Relaxed structures: amorphous SiO2/HfO2 with an oxide layer of 75% Ba and 25% Be

Each slab has the added oxide between SiO2 below and HfO2 above. Learned potentials melted, quenched and relaxed it. DFT then relaxed only its middle, for up to 12 steps.

A slab (Ba6Be2Hf24O104Si24), relaxed in r2SCAN:
160
Lattice="10.5 0 0 0 10.5 0 0 0 30" pbc="T T F"
O 2.996 5.014 5.45
O 5.246 6.572 5.791
O 5.366 3.873 5.851
Si 4.455 5.193 6.153
O 0.257 4.085 6.415
O 7.318 8.254 6.386
Si 1.819 4.564 6.518
O 7.016 1.911 6.59
O 10.146 8.079 6.74
Si 5.887 7.631 6.876
O 3.101 0.407 6.971
O 2.465 3.141 7.039
Si 5.922 2.995 7.111
O 4.772 8.794 7.129
O 1.563 6.036 7.181
Si 8.675 8.676 7.223
O 8.685 10.321 7.272
Si 8.118 1.306 7.624
Si 0.922 7.451 7.62
O 2.119 8.527 7.558
Si 3.167 1.871 7.719
O 9.255 2.443 7.735
Si 3.418 9.474 7.705
O 4.248 5.209 7.811
O 4.739 2.2 7.867
Si 10.026 3.853 7.868
O 6.521 4.073 8.202
O 6.17 6.789 8.249
O 9.201 5.213 8.269
O 8.483 7.932 8.649
Si 5.619 5.339 8.722
O 7.323 1.287 9.039
O 0.644 3.569 9.022
O 0.328 7.123 9.114
O 2.486 1.594 9.175
Si 9.276 6.598 9.168
O 3.622 9.763 9.307
Si 2.775 0.363 10.206
O 5.219 5.132 10.253
O 9.518 1.007 10.471
Si 8.094 1.798 10.476
Si 1.17 3.89 10.526
O 2.568 4.728 10.462
O 8.538 6.194 10.537
O 8.362 3.429 10.619
O 1.359 10.246 10.696
O 0.035 4.86 11.21
Ba 7.079 9.053 11.163
O 3.819 0.767 11.33
Si 4.002 4.7 11.286
Si 8.902 4.785 11.364
Si 10.419 0.051 11.491
O 1.336 2.647 11.503
O 7.167 1.251 11.643
O 9.695 9.153 11.742
O 4.248 3.259 11.944
Ba 1.33 7.421 11.869
O 3.89 5.929 12.319
Si 4.017 1.747 12.621
O 5.989 7.621 12.621
O 8.412 5.09 12.836
O 0.207 0.867 12.871
Be 6.604 1.871 12.945
Si 1.152 2.201 13.108
O 2.623 8.908 13.257
O 5.289 1.313 13.448
Si 5.067 6.571 13.357
O 2.669 1.685 13.505
O 7.265 2.946 13.738
O 5.925 5.25 13.777
Si 7.365 4.522 14.004
O 0.719 3.23 14.187
O 1.489 6.883 14.489
Si 2.72 7.953 14.523
O 4.176 7.165 14.57
O 7.864 4.787 15.477
Ba 9.661 7.997 15.53
O 2.49 8.79 15.959
Ba 1.766 4.731 16.256
Ba 1.783 0.985 16.378
Ba 6.809 2.36 16.453
Be 9.056 4.634 16.493
O 9.774 5.965 16.795
O 10.146 9.984 16.81
O 4.223 2.797 16.864
O 9.584 3.236 16.881
O 3.441 6.691 17.223
Si 2.443 7.927 17.364
O 0.994 7.592 18.003
O 5.757 4.675 18.533
O 5.762 1.065 18.582
O 0.514 1.338 18.607
O 8.414 1.262 18.599
O 8.707 8.208 18.641
O 3.007 8.849 18.56
O 0.557 4.655 18.683
O 8.47 4.733 18.737
O 5.612 8.227 18.713
Hf 9.694 10.148 18.71
O 3.192 1.108 18.751
Hf 4.415 2.912 18.816
O 3.222 4.626 18.802
Hf 9.801 6.356 18.846
Hf 9.772 2.997 18.899
Hf 4.626 6.278 18.925
Hf 4.628 10.007 19.209
O 0.718 9.814 20.087
Hf 1.835 1.224 20.234
Hf 7.142 1.214 20.222
Hf 7.106 4.659 20.203
Hf 7.221 8.178 20.174
O 5.979 2.918 20.312
Hf 1.846 4.656 20.253
Hf 1.871 8.193 20.275
O 6.052 6.421 20.413
O 0.733 6.531 20.389
O 0.715 2.951 20.493
O 3.325 6.586 20.529
O 8.508 2.929 20.638
O 8.547 6.485 20.627
O 6.031 9.945 20.601
O 8.52 9.987 20.593
O 3.223 2.888 20.66
O 3.258 9.942 20.753
O 2.126 1.219 22.333
O 7.377 1.219 22.322
O 2.127 4.697 22.331
O 7.378 4.696 22.323
O 2.14 8.207 22.328
O 7.391 8.207 22.319
O 4.655 1.209 22.528
O 9.907 1.21 22.529
O 4.656 4.703 22.528
O 9.908 4.703 22.529
O 4.666 8.207 22.516
O 9.918 8.206 22.519
Hf 3.539 2.957 22.819
Hf 8.791 2.955 22.812
Hf 3.551 6.455 22.81
Hf 8.804 6.454 22.805
Hf 3.551 9.957 22.812
Hf 8.803 9.956 22.804
Hf 0.881 1.207 23.92
Hf 6.134 1.208 23.911
Hf 0.883 4.702 23.919
Hf 6.134 4.702 23.912
Hf 0.889 8.205 23.913
Hf 6.141 8.206 23.904
O 2.177 2.958 24.3
O 4.986 2.957 24.34
O 7.428 2.957 24.291
O 10.233 2.955 24.342
O 2.185 6.455 24.283
O 4.996 6.46 24.332
O 7.435 6.455 24.274
O 10.244 6.459 24.336
O 2.185 9.958 24.284
O 4.997 9.954 24.334
O 7.436 9.959 24.273
O 10.243 9.953 24.335

A slab (Ba6Be2Hf24O104Si24), relaxed in r2SCAN:
160
Lattice="10.5 0 0 0 10.5 0 0 0 29" pbc="T T F"
O 10.183 8.895 5.03
O 0.717 1.18 5.253
O 9.416 6.224 5.301
O 10.373 3.712 5.379
O 4.187 0.811 5.748
O 7.665 4.291 5.651
Si 0.645 10.102 5.725
O 5.076 3.48 5.793
Si 9.2 7.764 5.796
O 7.568 8.087 5.85
O 2.51 2.918 5.93
O 2.205 9.547 5.881
Si 9.216 4.729 5.955
Si 0.905 2.618 6.056
O 4.89 8.663 6.203
Si 3.995 2.358 6.322
Si 6.223 4.49 6.398
O 5.842 6.102 6.36
Si 3.746 9.859 6.421
Si 6.169 7.696 6.659
O 10.27 10.38 7.058
O 9.73 7.758 7.331
O 9.373 4.705 7.585
O 0.59 2.769 7.676
O 4.166 2.169 7.942
O 6.368 3.982 7.926
O 3.679 10.112 8.041
Si 9.988 9.17 8.072
O 6.127 0.39 8.223
O 6.428 7.874 8.282
Si 10.389 3.931 8.597
Si 4.596 0.791 8.704
O 0.977 9.071 8.692
O 8.571 9.499 8.749
O 1.228 4.79 8.979
O 2.774 7.004 9.076
Si 7.484 0.187 9.151
O 8.279 1.585 9.258
Si 5.98 4.226 9.515
Si 1.779 8.146 9.722
O 5.791 5.82 9.774
Si 6.085 7.39 9.803
Si 1.979 5.816 9.909
O 4.604 3.559 10.022
O 9.743 3.588 9.995
O 4.321 0.949 10.246
O 7.209 3.688 10.431
O 0.841 6.968 10.442
O 4.88 8.289 10.432
Si 8.465 2.656 10.504
O 7.034 10.264 10.645
O 7.284 7.671 10.89
O 2.464 9.05 10.868
Si 4.099 2.375 11.082
O 2.72 5.268 11.21
O 2.597 2.404 11.608
Si 3.858 8.616 11.642
Si 7.518 9.11 11.664
Ba 0.705 0.792 11.82
O 8.989 2.041 11.841
O 9.111 9.129 11.983
O 5.239 2.357 12.202
O 3.711 7.285 12.566
O 4.169 9.833 12.65
Si 3.343 5.659 12.707
Ba 10.362 5.909 12.704
O 6.652 9.258 13.037
O 4.689 4.921 13.179
O 0.746 8.439 13.415
Si 9.695 8.821 13.544
O 2.133 5.555 13.758
Si 5.338 9.925 13.83
Hf 5.313 3.026 14.03
O 8.875 7.546 14.08
O 9.533 10.338 14.13
O 5.442 0.922 14.436
O 7.006 3.718 14.683
Ba 6.529 6.608 14.712
O 4.952 8.915 15.03
O 9.256 2.228 15.351
O 3.838 3.316 15.379
Ba 2.51 7.861 15.389
Si 9.522 0.623 15.561
Be 8.24 3.443 15.572
Ba 1.307 2.878 15.71
Be 3.512 4.731 15.937
O 0.564 0.402 16.148
O 4.625 5.743 16.278
O 8.328 10.478 16.446
O 8.565 4.61 16.587
O 2.071 5.119 16.561
Ba 4.832 0.439 17.022
O 2.786 9.503 17.767
O 2.63 1.768 17.927
O 6.714 6.967 18.026
O 6.861 1.494 18.184
O 10.062 1.584 18.223
Hf 4.901 5.813 18.24
O 3.134 7.016 18.174
O 10.117 9.392 18.2
Hf 1.264 0.158 18.261
Hf 8.261 5.513 18.279
O 10.182 6.466 18.251
Hf 8.504 0.296 18.397
Hf 1.62 5.644 18.431
O 6.318 4.424 18.625
O 3.513 4.517 18.925
O 1.116 3.951 19.343
O 5.017 9.303 19.394
O 8.587 4.004 19.547
Hf 2.979 2.73 19.619
Hf 3.17 8.416 19.605
Hf 6.713 2.754 19.661
Hf 10.143 8.036 19.678
O 8.14 9.308 19.69
Hf 10.111 2.758 19.809
Hf 6.566 8.103 19.768
O 1.395 9.354 19.922
O 4.835 1.992 20.076
O 1.35 1.503 20.202
O 8.387 1.523 20.242
O 1.4 6.83 20.171
O 4.902 6.799 20.158
O 8.371 6.789 20.164
O 3.116 2.748 21.838
O 6.616 2.746 21.838
O 10.122 2.75 21.839
O 3.115 7.998 21.836
O 6.619 7.994 21.834
O 10.127 8 21.837
O 3.117 0.221 22.037
O 6.616 0.218 22.032
O 10.118 0.221 22.036
O 3.113 5.47 22.034
O 6.615 5.468 22.031
O 10.116 5.471 22.031
Hf 1.367 1.336 22.324
Hf 4.866 1.334 22.323
Hf 8.366 1.333 22.323
Hf 1.365 6.587 22.32
Hf 4.864 6.582 22.316
Hf 8.365 6.583 22.319
Hf 3.112 3.998 23.423
Hf 6.613 3.996 23.423
Hf 10.116 4 23.423
Hf 3.117 9.246 23.423
Hf 6.616 9.244 23.421
Hf 10.119 9.249 23.425
O 1.366 2.706 23.796
O 4.864 2.701 23.796
O 8.362 2.701 23.794
O 1.362 5.148 23.849
O 4.864 5.142 23.844
O 8.364 5.144 23.845
O 4.867 7.949 23.79
O 1.366 7.954 23.797
O 8.367 7.951 23.79
O 4.868 10.391 23.848
O 8.364 10.393 23.849
O 1.368 10.396 23.853

A slab (Ba6Be2Hf24O104Si24), relaxed in r2SCAN:
160
Lattice="10.5 0 0 0 10.5 0 0 0 29" pbc="T T F"
O 1.71 0.561 5.126
O 2.025 3.406 5.254
O 2.77 6.049 5.516
O 9.518 6.581 5.506
O 8.828 3.955 5.565
O 4.935 7.755 5.629
O 2.35 8.626 5.634
O 10.242 9.147 5.6
Si 1.447 2 5.847
O 10.325 1.927 5.97
Si 1.227 9.735 5.97
O 7.623 1.511 6.075
Si 3.375 7.465 6.085
Si 2.111 4.739 6.23
O 7.717 8.217 6.181
Si 8.882 2.516 6.342
Si 9.522 5.212 6.349
Si 9.323 7.994 6.288
Si 6.15 8.318 6.601
O 0.576 4.932 6.728
O 5.924 9.937 6.693
Si 6.875 0.625 7.241
O 2.175 1.933 7.304
O 3.033 4.495 7.526
O 1.116 10.161 7.559
O 8.635 5.38 7.716
O 3.365 7.484 7.71
O 9.944 7.774 7.795
O 8.842 2.826 7.94
O 5.944 7.46 7.981
O 8.086 10.448 8.086
O 5.98 1.523 8.233
Si 1.67 0.915 8.457
Si 8.258 4.146 8.691
Si 4.543 7.228 8.799
O 6.67 3.954 8.915
Si 3.368 4.406 9.09
O 4.238 3.083 9.293
Si 10.056 8.329 9.3
O 2.793 0.285 9.447
O 0.799 1.915 9.428
Si 5.776 2.662 9.367
O 4.28 5.734 9.426
O 10.229 9.945 9.431
Si 8.625 10.167 9.616
O 8.475 8.46 9.888
O 8.995 4.431 10.05
O 2.085 4.178 10.071
O 4.671 8.162 10.109
O 0.675 7.645 10.226
Si 1.367 2.822 10.662
O 8.281 0.579 10.824
O 6.101 2.339 10.887
Si 2.65 0.322 11.078
Ba 7.032 6.632 11.397
O 2.402 1.873 11.501
O 1.398 9.902 11.545
Si 9.344 4.152 11.601
Si 1.245 8.293 11.648
O 0.154 3.224 11.655
Si 4.207 8.502 11.674
O 3.967 10.126 11.714
O 2.76 7.745 11.9
O 9.61 5.666 12.051
Be 8.493 0.794 12.349
O 7.986 3.607 12.282
Si 6.593 2.602 12.437
O 5.329 8.015 12.678
O 0.195 7.923 12.791
O 7.148 1.211 13.002
O 9.59 0.459 13.34
O 5.608 3.392 13.382
Si 9.79 6.674 13.361
O 8.263 7.093 13.651
O 0.091 5.853 14.429
Ba 7.216 9.501 14.474
Si 9.871 1.046 14.823
O 9.164 2.505 15.081
Ba 7.4 4.528 15.156
O 0.903 1.434 15.29
Be 1.211 5.761 15.42
Ba 3.918 2.886 15.583
Ba 4.284 7.54 15.766
O 1.688 4.34 15.937
O 9.213 10.474 15.919
O 5.523 10.045 16.055
O 1.953 6.782 16.245
O 5.167 5.011 16.255
Hf 0.12 3.173 16.432
O 9.361 4.656 16.652
Ba 1.703 10.273 17.413
O 3.935 1.357 17.8
O 10.222 1.652 17.785
O 3.831 9.057 17.801
Hf 8.719 0.162 17.944
O 7.043 1.341 17.922
Hf 1.994 5.537 17.933
O 7.13 4.016 18.017
O 7.094 6.504 18.017
Hf 5.397 10.361 18.017
O 3.811 6.532 18.087
O 0.079 6.431 18.166
O 7.293 9.249 18.171
O 3.437 4.016 18.265
Hf 5.349 5.109 18.294
O 0.778 3.87 18.392
Hf 8.773 5.322 18.431
O 9.979 9.305 18.644
Hf 3.767 2.419 19.502
Hf 7.1 2.602 19.52
Hf 3.656 7.949 19.542
Hf 0.022 2.5 19.619
Hf 0.279 7.786 19.619
Hf 6.965 7.808 19.575
O 1.922 8.931 19.637
O 5.392 3.705 19.799
O 8.912 3.819 19.791
O 5.365 9.043 19.778
O 8.843 1.185 19.95
O 5.412 1.211 20.004
O 1.873 1.607 19.952
O 1.956 6.372 19.957
O 5.442 6.468 20.034
O 8.827 6.78 20.033
O 0.131 2.425 21.686
O 3.637 2.421 21.691
O 7.137 2.428 21.697
O 0.136 7.671 21.682
O 3.646 7.669 21.687
O 7.152 7.676 21.691
O 0.141 5.143 21.883
O 3.642 5.142 21.887
O 7.141 5.149 21.894
O 0.139 10.397 21.876
O 3.644 10.394 21.879
O 7.142 10.398 21.886
Hf 1.89 1.009 22.165
Hf 5.392 1.012 22.177
Hf 8.89 1.016 22.171
Hf 1.891 6.255 22.169
Hf 5.392 6.26 22.176
Hf 8.894 6.264 22.173
Hf 0.137 3.672 23.275
Hf 3.638 3.671 23.279
Hf 7.139 3.678 23.283
Hf 0.142 8.925 23.265
Hf 3.643 8.923 23.269
Hf 7.147 8.926 23.275
O 1.882 2.375 23.64
O 8.89 2.383 23.649
O 1.891 7.628 23.635
O 5.397 7.629 23.646
O 8.902 7.632 23.648
O 5.385 2.378 23.653
O 1.889 4.819 23.703
O 5.386 4.822 23.707
O 8.891 4.826 23.704
O 1.893 10.069 23.69
O 5.392 10.069 23.699
O 8.895 10.076 23.697

A slab (Ba6Be2Hf24O104Si24), relaxed in r2SCAN:
160
Lattice="10.5 0 0 0 10.5 0 0 0 29" pbc="T T F"
O 8.546 9.016 5.063
O 9.991 1.163 5.26
O 8.214 6.169 5.293
O 1.482 3.083 5.688
O 9.409 3.753 5.705
Si 7.879 7.685 5.826
Si 9.007 10.452 5.814
O 6.736 4.058 5.889
O 7.59 0.715 6.031
Si 10.462 2.546 6.049
O 2.165 5.665 5.972
O 6.249 7.796 5.982
Si 8.198 4.75 6.136
O 4.088 3.887 6.309
O 3.49 7.952 6.275
Si 2.477 4.132 6.456
O 5.176 10.099 6.498
Si 4.969 8.501 6.72
Si 5.566 3.624 6.937
Si 2.273 7.023 6.87
O 0.841 7.789 6.919
Si 6.334 0.602 7.05
O 9.816 9.944 7.139
O 5.664 2.043 7.25
O 8.616 7.689 7.264
O 10.492 2.224 7.632
Si 10.016 8.405 7.64
O 8.33 4.993 7.752
O 2.137 4.033 8.041
O 5.89 4.426 8.336
O 4.992 8.235 8.309
O 6.987 0.029 8.415
O 2.608 6.528 8.395
O 8.39 2.345 8.695
Si 7.31 4.896 9.016
Si 2.213 5.187 9.127
Si 10.143 1.975 9.183
O 10.067 8.095 9.27
O 3.618 10.29 9.31
Si 7.857 1.021 9.407
O 1.264 1.362 9.528
O 0.723 5.444 9.603
O 6.956 6.443 9.578
Si 4.457 8.941 9.623
O 9.399 0.55 9.822
Si 2.605 0.806 10.132
O 10.184 3.202 10.359
O 7.411 4.065 10.427
O 3.117 4.856 10.44
O 5.872 8.989 10.443
O 3.56 7.911 10.541
O 3.588 1.998 10.689
Si 6.709 7.583 10.687
O 7.113 1.386 10.809
Si 10.452 4.727 10.811
Si 9.685 7.571 10.801
O 9.379 5.92 11.063
O 8.144 8.131 11.187
O 2.221 10.401 11.443
Si 7.214 2.88 11.555
O 5.683 7.002 11.923
O 0.147 8.149 11.913
Si 2.635 4.846 11.981
Si 4.099 7.473 11.99
Si 4.194 2.353 12.141
O 1.021 4.727 12.103
O 5.666 2.967 12.168
Ba 9.708 0.122 12.481
O 8.276 2.897 12.735
O 3.236 6.236 12.662
O 3.281 3.586 12.802
Si 2.97 10.185 12.843
O 3.949 8.806 12.955
O 4.001 0.993 13.072
O 1.916 10.079 14
O 8.719 8.987 14.301
Ba 6.634 7.782 14.495
Ba 0.48 7.855 14.604
O 9.221 0.861 15.187
Ba 9.169 3.375 15.27
Be 8.266 10.118 15.254
Ba 3.736 4.797 15.522
Be 0.13 0.727 15.807
O 6.162 5.795 15.904
O 6.853 9.849 15.939
Ba 3.722 10.214 15.923
O 1.506 5.9 15.968
O 0.84 2.08 16.111
O 0.685 9.907 16.356
O 4.974 8.267 17.4
O 5.148 0.874 17.733
O 5.217 3.999 17.735
O 7.782 4.069 17.75
O 0.005 4.239 17.75
O 2.601 4.157 17.761
Hf 6.522 5.78 17.818
O 7.594 7.63 17.824
O 10.419 7.614 17.763
O 2.477 7.765 17.808
O 7.73 0.848 17.92
Hf 1.202 5.967 17.947
Hf 6.501 9.489 17.931
O 2.364 0.674 17.965
Hf 1.309 2.583 17.973
Hf 1.179 9.284 18.138
Hf 6.394 2.43 18.328
O 10.231 2.2 19.179
O 5 6.072 19.16
Hf 3.924 7.833 19.235
Hf 9.144 4.223 19.322
Hf 9.026 7.616 19.297
Hf 3.837 0.726 19.406
Hf 3.863 4.254 19.361
O 10.166 9.572 19.38
Hf 8.952 0.677 19.457
O 10.231 5.932 19.576
O 5.037 9.546 19.558
O 2.511 5.914 19.733
O 7.741 5.854 19.726
O 2.489 2.528 19.79
O 5.024 2.46 19.772
O 2.494 9.436 19.828
O 7.699 9.417 19.769
O 7.748 2.509 19.882
O 3.634 0.7 21.468
O 8.886 0.702 21.477
O 3.633 4.204 21.47
O 8.883 4.205 21.477
O 3.635 7.702 21.468
O 8.886 7.701 21.476
O 1.106 0.707 21.668
O 6.358 0.709 21.668
O 1.105 4.206 21.665
O 6.357 4.208 21.668
O 1.107 7.706 21.667
O 6.359 7.708 21.67
Hf 2.22 2.458 21.953
Hf 7.473 2.458 21.96
Hf 2.221 5.956 21.953
Hf 7.473 5.957 21.962
Hf 2.223 9.456 21.953
Hf 7.474 9.458 21.961
Hf 4.885 0.706 23.053
Hf 10.138 0.706 23.06
Hf 4.886 4.206 23.054
Hf 10.138 4.206 23.059
Hf 4.886 7.706 23.055
Hf 10.138 7.706 23.059
O 3.591 2.455 23.423
O 8.842 2.458 23.433
O 3.593 5.958 23.425
O 8.843 5.958 23.435
O 3.592 9.454 23.426
O 8.844 9.454 23.434
O 0.784 2.457 23.481
O 6.032 2.457 23.481
O 0.786 5.955 23.48
O 6.032 5.956 23.482
O 0.784 9.457 23.48
O 6.032 9.459 23.481

A slab (Ba6Be2Hf24O104Si24), relaxed in r2SCAN:
160
Lattice="10.5 0 0 0 10.5 0 0 0 29" pbc="T T F"
O 1.194 2.421 5.042
O 9.444 0.815 5.401
O 1.853 4.984 5.424
O 3.773 2.955 5.467
O 1.628 7.661 5.519
O 3.962 6.274 5.746
O 5.391 8.342 5.676
O 7.312 9.922 5.7
O 5.031 0.62 5.816
Si 2.246 3.444 5.759
O 1.341 10.381 5.82
Si 0.433 1.247 5.863
O 9.752 8.802 5.99
Si 2.404 6.354 6.114
O 6.418 5.698 6.247
Si 0.856 8.887 6.258
Si 5.823 9.786 6.289
Si 8.786 10.09 6.253
Si 4.861 2.137 6.374
O 6.269 3.005 6.386
Si 5.295 6.881 6.389
Si 6.443 4.4 7.239
O 0.125 1.775 7.367
O 2.088 3.343 7.358
O 2.34 6.485 7.744
O 4.353 1.982 7.925
O 1.108 8.76 7.855
O 5.719 9.681 7.918
O 8.699 10.322 7.868
O 5.27 7.155 7.991
O 5.158 4.375 8.234
Si 0.986 2.712 8.347
O 7.704 4.504 8.27
Si 1.553 7.498 8.757
Si 5.941 8.342 8.847
O 0.121 3.906 8.994
Si 4.581 3.114 9.116
O 7.542 8.288 9.117
O 0.295 6.646 9.27
Si 8.328 9.709 9.284
O 1.555 1.756 9.5
Si 7.823 4.427 9.94
Si 0.107 5.192 9.923
O 7.364 0.287 9.997
O 3.41 3.786 10.026
O 2.373 8.058 10.022
O 9.665 9.43 10.148
O 5.554 2.305 10.158
O 8.063 2.847 10.298
O 5.197 8.378 10.263
O 9.115 5.24 10.48
Si 6.974 1.711 10.668
O 6.647 5.024 10.876
Si 1.647 1.33 11.046
O 2.623 0.036 11.098
O 1.22 4.947 11.059
Si 2.607 4.102 11.441
Si 2.386 8.959 11.366
O 0.202 0.86 11.638
Si 10.097 9.857 11.642
O 2.158 2.573 11.924
Si 5.181 8.21 11.866
O 0.863 8.852 12.056
O 7.043 1.347 12.255
O 3.6 8.429 12.294
Si 6.672 5.474 12.514
O 5.679 6.829 12.492
O 6.122 9.365 12.5
O 8.811 9.795 12.602
O 3.171 4.868 12.673
Si 7.286 10.397 13.007
O 8.13 5.877 13.065
Ba 0.104 6.331 13.403
O 6.05 4.354 13.475
O 7.261 0.007 14.565
Ba 3.888 3.561 14.71
Ba 8.116 3.512 14.869
Ba 6.017 8.058 15.338
O 10.345 7.817 15.433
O 10.174 5.004 15.648
Ba 9.466 0.03 15.893
O 0.474 2.299 15.941
O 3.239 1.456 16.011
O 4.334 9.439 16.236
Be 0.556 3.844 16.294
O 7.62 5.516 16.531
O 2.129 4.167 16.627
Be 4.006 0.315 16.734
Hf 9.434 6.631 16.669
O 7.75 1.886 16.77
O 8.09 8.346 16.875
Ba 2.215 8.611 17.324
Hf 1.916 1.97 17.392
O 0.735 0.285 18.007
O 3.27 6.455 18.059
O 0.442 6.652 18.086
O 5.691 3.543 18.181
O 0.319 3.595 18.157
O 3.635 0.552 18.285
O 5.869 7.025 18.255
Hf 6.919 5.22 18.365
Hf 7.129 1.92 18.537
Hf 1.97 5.014 18.543
O 6.428 10.395 18.518
Hf 7.271 8.522 18.681
O 2.87 3.123 18.879
O 8.395 6.565 18.96
O 8.083 3.763 19.201
O 8.857 1.377 19.488
O 8.979 8.963 19.584
O 3.526 8.709 19.693
Hf 10.358 0.003 19.784
Hf 9.899 3.251 19.844
Hf 4.393 6.932 19.753
Hf 4.742 10.3 19.761
Hf 4.521 3.583 19.891
Hf 10.092 7.117 19.89
O 3.268 5.225 20.205
O 5.601 1.767 20.266
O 0.448 5.188 20.279
O 5.844 5.231 20.262
O 0.807 8.69 20.323
O 0.737 1.749 20.392
O 5.983 8.616 20.355
O 4.707 3.459 21.979
O 9.957 3.461 21.978
O 4.705 6.962 21.978
O 9.955 6.962 21.977
O 4.705 10.46 21.977
O 9.956 10.463 21.976
O 1.985 3.453 22.174
O 7.234 3.455 22.175
O 1.984 6.952 22.173
O 7.234 6.953 22.176
O 1.984 10.454 22.173
O 7.234 10.454 22.173
Hf 0.871 1.704 22.462
Hf 6.121 1.703 22.461
Hf 0.872 5.204 22.462
Hf 6.121 5.205 22.463
Hf 0.872 8.704 22.46
Hf 6.121 8.704 22.462
Hf 3.457 3.453 23.564
Hf 8.708 3.454 23.563
Hf 3.456 6.953 23.563
Hf 8.708 6.954 23.562
Hf 3.457 10.452 23.562
Hf 8.707 10.454 23.562
O 4.753 1.705 23.934
O 10.003 1.708 23.935
O 4.752 5.208 23.935
O 10.003 5.209 23.932
O 4.752 8.708 23.935
O 10.003 8.709 23.933
O 2.312 1.703 23.988
O 7.562 1.704 23.986
O 2.311 5.202 23.988
O 7.562 5.204 23.99
O 2.312 8.702 23.986
O 7.563 8.703 23.987

A slab (Ba6Be2Hf24O104Si24), relaxed in r2SCAN:
160
Lattice="10.5 0 0 0 10.5 0 0 0 29" pbc="T T F"
O 4.05 3.231 5.149
O 6.595 4.036 5.222
O 1.349 4.02 5.402
O 7.47 6.649 5.412
O 6.12 1.372 5.559
O 3.249 5.728 5.632
O 5.039 7.69 5.567
Si 5.555 2.891 5.734
O 9.084 4.483 5.82
O 6.96 9.418 5.769
Si 2.902 4.169 5.882
Si 7.578 5.099 5.986
Si 6.583 7.89 6.049
O 8.576 0.774 6.24
Si 0.034 3.964 6.386
Si 3.808 7.034 6.396
Si 7.029 0.372 6.495
O 2.605 8.134 6.506
O 0.534 10.145 6.738
O 0.008 2.388 6.774
Si 9.966 0.881 7.051
O 5.448 2.96 7.34
Si 1.488 8.949 7.392
O 2.979 3.756 7.473
O 6.995 5.216 7.521
O 0.316 5.029 7.578
O 6.71 7.757 7.673
O 4.504 6.445 7.77
O 0.514 7.755 7.948
O 6.599 0.377 8.119
Si 6.077 6.374 8.24
Si 4.164 3.02 8.297
O 2.411 9.719 8.477
O 9.461 0.794 8.58
Si 0.559 6.25 8.588
O 3.743 1.508 8.706
O 1.987 5.838 9.226
Si 2.666 0.523 9.428
O 4.301 4.194 9.447
O 1.298 1.361 9.648
Si 6.424 10.345 9.656
O 10.01 6.257 9.781
O 6.237 6.485 9.835
Si 10.238 1.031 10.002
O 5.425 9.046 9.962
Si 3.247 5.299 10.078
O 7.793 9.893 10.347
O 5.989 1.265 10.365
O 3.818 6.797 10.459
Si 5.28 7.537 10.662
O 10.297 10.043 10.729
O 9.598 2.277 10.833
O 3.223 10.465 10.856
O 8.426 4.815 11.207
Si 9.338 6.19 11.245
O 2.73 4.515 11.41
O 8.797 7.739 11.403
Si 8.91 9.399 11.418
Si 5.973 2.004 11.812
Si 8.827 3.335 11.861
O 5.008 3.296 11.953
Ba 1.755 8.061 12.105
O 5.437 7.522 12.237
O 7.449 2.503 12.25
Si 3.551 0.514 12.395
O 2.82 1.971 12.409
Si 3.453 3.478 12.461
O 10.408 5.995 12.453
O 5.181 0.843 12.715
O 8.826 9.995 12.863
O 9.711 3.724 13.143
O 3.056 9.926 13.421
Be 4.749 6.721 13.478
O 3.17 6.597 13.567
O 3.313 4.016 13.949
Si 9.995 5.299 14.044
Ba 6.787 8.996 13.983
Be 2.49 5.325 14.126
O 9.343 6.845 14.516
O 5.538 6.787 14.746
O 1.031 5.29 14.762
O 9.199 4.548 15.332
Ba 9.355 1.447 15.476
Ba 3.59 8.298 15.615
Ba 4.419 1.802 15.872
O 8.379 9.457 15.898
O 5.636 9.795 16.149
O 6.757 2.635 16.244
Hf 9.582 7.932 16.165
O 0.843 8.824 16.249
O 0.956 2.778 16.436
Ba 6.754 5.395 16.542
Hf 0.14 4.572 16.755
O 10.109 6.506 17.584
O 3.414 3.358 17.678
O 7.903 7.755 17.706
Hf 6.856 9.603 17.657
O 3 0.394 17.837
O 8.959 3.623 17.753
O 0.457 0.549 17.936
O 8.296 0.587 17.909
O 2.774 7.692 17.862
Hf 7.186 2.38 18.147
Hf 1.596 9.317 18.1
Hf 1.714 2.228 18.283
O 5.789 0.915 18.422
O 4.991 5.939 18.439
O 0.901 4.223 18.64
O 5.316 8.958 18.973
O 6.071 3.667 19.059
Hf 4.199 4.157 19.31
Hf 9.104 7.447 19.347
O 0.068 8.894 19.286
Hf 4.013 7.349 19.368
Hf 4.233 0.265 19.483
Hf 9.586 0.392 19.477
Hf 9.719 3.784 19.634
O 0.35 2.06 19.846
O 3.206 2.122 19.922
O 8.609 5.597 19.939
O 8.162 9.225 19.931
O 2.866 9.252 19.95
O 8.33 2.167 19.97
O 3.01 5.678 20.047
O 4.212 0.413 21.622
O 9.461 0.414 21.616
O 4.209 3.909 21.623
O 9.459 3.911 21.618
O 4.207 7.407 21.616
O 9.456 7.409 21.611
O 1.682 0.412 21.816
O 6.929 0.409 21.813
O 1.679 3.91 21.817
O 6.928 3.908 21.815
O 1.676 7.41 21.806
O 6.927 7.409 21.805
Hf 2.796 2.162 22.107
Hf 8.045 2.159 22.1
Hf 2.793 5.662 22.101
Hf 8.043 5.66 22.094
Hf 2.793 9.159 22.098
Hf 8.043 9.159 22.093
Hf 0.206 0.409 23.203
Hf 5.457 0.407 23.207
Hf 0.204 3.91 23.206
Hf 5.457 3.908 23.208
Hf 0.204 7.409 23.198
Hf 5.456 7.407 23.201
O 1.35 2.16 23.63
O 4.159 2.162 23.587
O 6.602 2.156 23.627
O 9.407 2.162 23.578
O 1.349 5.663 23.624
O 4.157 5.663 23.578
O 6.601 5.66 23.622
O 9.406 5.665 23.574
O 1.351 9.157 23.623
O 4.159 9.158 23.573
O 6.602 9.155 23.623
O 9.408 9.161 23.568
